Relaxed structures: I41/amd TiO2(101) on R3m GeTe(11-20)

4 cells of TiO2(101) on 3 of GeTe(11-20), with [010] along [1-102]; the film is strained by +1.8% and −1.4% in the plane and +0.0% along its normal. The learned potential PET-MAD placed the film on the substrate, for up to three pairs of terminations. DFT then relaxed up to 6 Å on each side of the interface, with the rest of the substrate held and the rest of the film rigid, and the same atoms of each slab alone.

The interface (33 Ge, 96 O, 33 Te and 48 Ti atoms), relaxed in r2SCAN+rVV10:
210
Lattice="4.6005 6.0019 0 -8.358 6.0019 0 0 0 57.6" pbc="T T F"
Te -0.215 2.761 7.241
Te -4.253 8.762 7.241
Te 0.066 8.762 7.241
Ge -4.338 6.07 7.51
Ge -0.019 6.07 7.51
Ge 4.301 6.07 7.51
Ge -2.24 2.937 9.121
Ge 2.08 2.937 9.121
Ge -1.959 8.939 9.121
Te -6.555 5.783 9.314
Te -2.236 5.783 9.314
Te 2.084 5.783 9.314
Te -0.178 2.795 11.507
Te -4.216 8.796 11.507
Te 0.103 8.796 11.507
Ge -0.087 0.078 11.586
Ge -4.125 6.08 11.586
Ge 0.194 6.08 11.586
Ge -2.038 2.988 13.571
Ge 2.281 2.988 13.571
Te -6.506 5.795 13.571
Te -2.186 5.795 13.571
Te 2.133 5.795 13.571
Ge -1.757 8.99 13.571
Te -0.167 2.794 15.659
Ge -4.057 5.989 15.659
Ge 0.262 5.989 15.659
Ge 4.582 5.989 15.659
Te -4.206 8.796 15.659
Te 0.114 8.796 15.659
Ge -2.038 2.988 17.747
Ge 2.281 2.988 17.747
Te -6.506 5.795 17.747
Te -2.186 5.795 17.747
Te 2.133 5.795 17.747
Ge -1.757 8.99 17.747
Te -0.167 2.794 19.836
Ge -4.057 5.989 19.836
Ge 0.262 5.989 19.836
Ge 4.582 5.989 19.836
Te -4.206 8.796 19.836
Te 0.114 8.796 19.836
Ge -2.038 2.988 21.924
Ge 2.281 2.988 21.924
Te -6.506 5.795 21.924
Te -2.186 5.795 21.924
Te 2.133 5.795 21.924
Ge -1.757 8.99 21.924
Ge -0.065 0.063 23.929
Ge 0.199 6.062 23.918
Te -0.173 2.816 23.954
Ge -4.067 6.104 24
Te -4.18 8.807 23.994
Te 0.058 8.799 24.038
Te -6.608 5.827 26.062
Te 2.138 5.815 26.111
Ge -2.15 3.03 26.197
Ge 2.094 2.955 26.307
Ge -1.872 8.987 26.266
Te -2.303 5.87 26.364
Ge -0.234 0.173 27.898
Ge 0.074 6.077 27.945
Te -0.165 2.869 28.033
Te 0.217 8.761 28.12
Te -4.415 8.911 28.357
Ge -4.452 6.208 28.492
O -3.942 6.122 30.403
O 1.353 4.687 30.473
O -1.811 9.108 30.545
O -1.052 1.553 30.575
O -1.082 6.406 31.11
O -6.433 7.876 31.142
O -3.394 3.432 31.229
Ti 2.682 3.699 31.23
O -4.136 10.911 31.241
Ti -0.382 8.232 31.263
Ti 0.354 0.702 31.361
Ti -2.594 5.198 31.368
O -1.081 4.052 31.893
O -6.396 5.528 31.891
O 1.183 7.053 31.936
O -4.147 8.52 31.943
Ti -1.966 2.296 32.001
Ti 0.411 5.308 31.951
Ti -4.995 6.826 32.026
Ti -2.683 9.801 31.999
O 1.901 4.215 32.816
O -3.401 5.787 32.838
O -0.334 1.286 32.894
O -1.087 8.752 32.851
O -2.203 2.511 33.982
O 0.094 5.507 33.968
O -5.251 6.989 33.951
O -2.928 10.014 33.981
Ti 1.573 4.514 34.735
Ti -0.715 1.508 34.782
Ti -3.738 6.011 34.779
Ti -1.443 9.016 34.752
O 0.752 2.766 34.904
O -4.574 4.269 34.872
O 3.049 5.761 34.864
O -2.283 7.267 34.877
O -2.255 4.884 35.45
O -5.27 9.369 35.435
O -7.577 6.378 35.46
O 0.051 7.881 35.456
Ti -3.106 3.15 35.582
Ti -0.806 6.151 35.582
Ti -6.135 7.651 35.582
Ti -3.835 10.652 35.582
O -1.579 2.115 36.322
O 0.721 5.116 36.322
O -4.608 6.617 36.322
O -2.308 9.618 36.322
O -3.368 3.353 37.495
O -1.067 6.354 37.495
O -6.397 7.854 37.495
O -4.096 10.855 37.495
Ti -1.841 2.32 38.229
Ti 0.459 5.321 38.229
Ti -4.87 6.821 38.229
Ti -2.569 9.822 38.229
O -0.392 3.588 38.376
O -5.721 5.088 38.376
O 1.908 6.589 38.376
O -3.421 8.089 38.376
O -0.367 1.2 38.958
O 1.933 4.201 38.958
O -3.396 5.702 38.958
O -1.096 8.703 38.958
Ti 1.081 2.469 39.1
Ti -4.248 3.97 39.1
Ti 3.381 5.47 39.1
Ti -1.948 6.971 39.1
O -2.721 2.935 39.839
O -0.421 5.936 39.839
O -5.75 7.437 39.839
O -3.449 10.438 39.839
O 0.82 2.672 41.013
O -4.509 4.173 41.013
O 3.12 5.673 41.013
O -2.209 7.174 41.013
Ti -2.982 3.139 41.747
Ti -0.682 6.14 41.747
Ti -6.011 7.641 41.747
Ti -3.711 10.642 41.747
O -1.534 4.408 41.894
O -6.863 5.908 41.894
O 0.766 7.409 41.894
O -4.563 8.909 41.894
O -1.509 2.02 42.476
O 0.791 5.021 42.476
O -4.538 6.521 42.476
O -2.238 9.523 42.476
Ti -0.061 3.289 42.618
Ti -5.39 4.79 42.618
Ti 2.239 6.29 42.618
Ti -3.09 7.79 42.618
O 1.466 2.255 43.357
O -3.863 3.755 43.357
O 3.767 5.256 43.357
O -1.562 6.756 43.357
O -0.322 3.492 44.531
O -5.651 4.993 44.531
O 1.978 6.493 44.531
O -3.351 7.994 44.531
Ti 1.205 2.459 45.265
Ti -4.124 3.959 45.265
Ti 3.505 5.46 45.265
Ti -1.824 6.96 45.265
O 0.353 0.726 45.411
O 2.653 3.727 45.411
O -2.676 5.228 45.411
O -0.375 8.228 45.411
O -2.648 2.838 45.954
O -0.348 5.84 45.954
O -5.677 7.34 45.954
O -3.377 10.341 45.954
Ti -1.176 4.088 46.079
Ti -6.505 5.588 46.079
Ti 1.124 7.089 46.079
Ti -4.205 8.589 46.079
O 0.295 3.108 46.881
O -5.034 4.608 46.881
O 2.595 6.109 46.881
O -2.734 7.609 46.881
O -1.556 4.369 47.977
O -6.885 5.87 47.977
O 0.744 7.37 47.977
O -4.585 8.871 47.977
O -0.852 1.602 48.939
Ti -0.011 3.337 48.917
O 1.449 4.603 48.939
Ti -5.34 4.837 48.917
O -3.881 6.103 48.939
Ti 2.29 6.338 48.917
Ti -3.039 7.838 48.917
O -1.58 9.104 48.939
Ti -2.318 4.918 49.484
Ti -7.647 6.419 49.484
Ti -0.018 7.919 49.484
Ti -5.347 9.42 49.484
O 1.456 2.23 49.707
O -3.873 3.731 49.707
O 3.756 5.231 49.707
O -1.573 6.732 49.707
O -0.978 4.02 50.336
O -6.307 5.521 50.336
O 1.322 7.021 50.336
O -4.007 8.522 50.336

The strained slab of I41/amd TiO2(101) alone (96 O and 48 Ti atoms), relaxed in r2SCAN+rVV10:
144
Lattice="4.6005 6.0019 0 -8.358 6.0019 0 0 0 33.6" pbc="T T F"
O -0.936 1.613 6.886
O 1.364 4.614 6.886
O -3.965 6.115 6.886
O -1.665 9.116 6.886
O -3.37 3.4 7.529
O -1.07 6.401 7.529
O -6.399 7.901 7.529
O -4.099 10.902 7.529
Ti 0.395 0.713 7.729
Ti 2.695 3.714 7.729
Ti -2.634 5.215 7.729
Ti -0.334 8.215 7.729
Ti -1.909 2.299 8.311
O -1.062 4.031 8.279
Ti 0.392 5.299 8.311
O -6.391 5.532 8.279
Ti -4.938 6.799 8.311
O 1.238 7.032 8.28
O -4.091 8.533 8.279
Ti -2.637 9.8 8.31
O -0.361 1.249 9.245
O 1.94 4.25 9.246
O -3.39 5.75 9.246
O -1.089 8.752 9.245
O -2.211 2.526 10.34
O 0.09 5.527 10.34
O -5.239 7.027 10.34
O -2.939 10.028 10.34
Ti -0.751 1.545 11.143
Ti 1.55 4.545 11.143
Ti -3.779 6.046 11.143
Ti -1.479 9.048 11.143
O 0.727 2.79 11.264
O -4.602 4.291 11.264
O 3.028 5.791 11.264
O -2.301 7.292 11.264
O -2.265 4.9 11.833
O -7.594 6.401 11.833
O 0.035 7.901 11.833
O -5.294 9.402 11.833
Ti -3.13 3.176 11.957
Ti -0.83 6.177 11.957
Ti -6.159 7.677 11.957
Ti -3.859 10.678 11.957
O -1.603 2.141 12.697
O 0.697 5.142 12.697
O -4.632 6.643 12.697
O -2.331 9.644 12.697
O -3.391 3.379 13.87
O -1.091 6.38 13.87
O -6.42 7.88 13.87
O -4.12 10.881 13.87
Ti -1.864 2.345 14.604
Ti 0.436 5.346 14.604
Ti -4.893 6.847 14.604
Ti -2.593 9.848 14.604
O -0.416 3.614 14.751
O -5.745 5.114 14.751
O 1.884 6.614 14.751
O -3.445 8.115 14.751
O -0.391 1.226 15.334
O 1.909 4.227 15.334
O -3.42 5.728 15.334
O -1.12 8.729 15.334
Ti 1.057 2.495 15.475
Ti -4.272 3.995 15.475
Ti 3.357 5.496 15.475
Ti -1.972 6.997 15.475
O -2.745 2.961 16.215
O -0.444 5.962 16.215
O -5.773 7.463 16.215
O -3.473 10.464 16.215
O 0.796 2.698 17.388
O -4.533 4.199 17.388
O 3.096 5.699 17.388
O -2.233 7.2 17.388
Ti -3.006 3.165 18.122
Ti -0.706 6.166 18.122
Ti -6.035 7.667 18.122
Ti -3.735 10.668 18.122
O -1.558 4.434 18.269
O -6.887 5.934 18.269
O 0.743 7.434 18.269
O -4.587 8.935 18.269
O -1.533 2.046 18.852
O 0.767 5.047 18.852
O -4.562 6.547 18.852
O -2.261 9.548 18.852
Ti -0.084 3.315 18.993
Ti -5.414 4.815 18.993
Ti 2.216 6.316 18.993
Ti -3.113 7.816 18.993
O 1.443 2.281 19.733
O -3.886 3.781 19.733
O 3.743 5.282 19.733
O -1.586 6.782 19.733
O -0.346 3.518 20.906
O -5.675 5.019 20.906
O 1.954 6.519 20.906
O -3.375 8.02 20.906
Ti 1.181 2.485 21.64
Ti -4.148 3.985 21.64
Ti 3.482 5.486 21.64
Ti -1.848 6.986 21.64
O 0.33 0.752 21.787
O 2.63 3.753 21.787
O -2.699 5.253 21.787
O -0.399 8.254 21.787
O -2.672 2.864 22.329
O -0.372 5.865 22.329
O -5.701 7.366 22.329
O -3.401 10.367 22.329
Ti -1.2 4.114 22.454
Ti -6.529 5.614 22.454
Ti 1.1 7.115 22.454
Ti -4.229 8.615 22.454
O 0.271 3.134 23.257
O -5.058 4.634 23.257
O 2.571 6.135 23.257
O -2.758 7.635 23.257
O -1.58 4.395 24.352
O -6.909 5.896 24.352
O 0.721 7.396 24.352
O -4.609 8.897 24.352
O -0.875 1.628 25.314
Ti -0.034 3.363 25.292
O 1.425 4.629 25.314
Ti -5.363 4.863 25.292
O -3.904 6.129 25.314
Ti 2.266 6.364 25.292
Ti -3.063 7.864 25.292
O -1.604 9.13 25.314
Ti -2.342 4.944 25.86
Ti -7.671 6.445 25.86
Ti -0.041 7.945 25.86
Ti -5.371 9.446 25.86
O 1.432 2.256 26.082
O -3.897 3.757 26.082
O 3.732 5.257 26.082
O -1.597 6.758 26.082
O -1.002 4.046 26.711
O -6.331 5.547 26.711
O 1.298 7.047 26.711
O -4.031 8.547 26.711
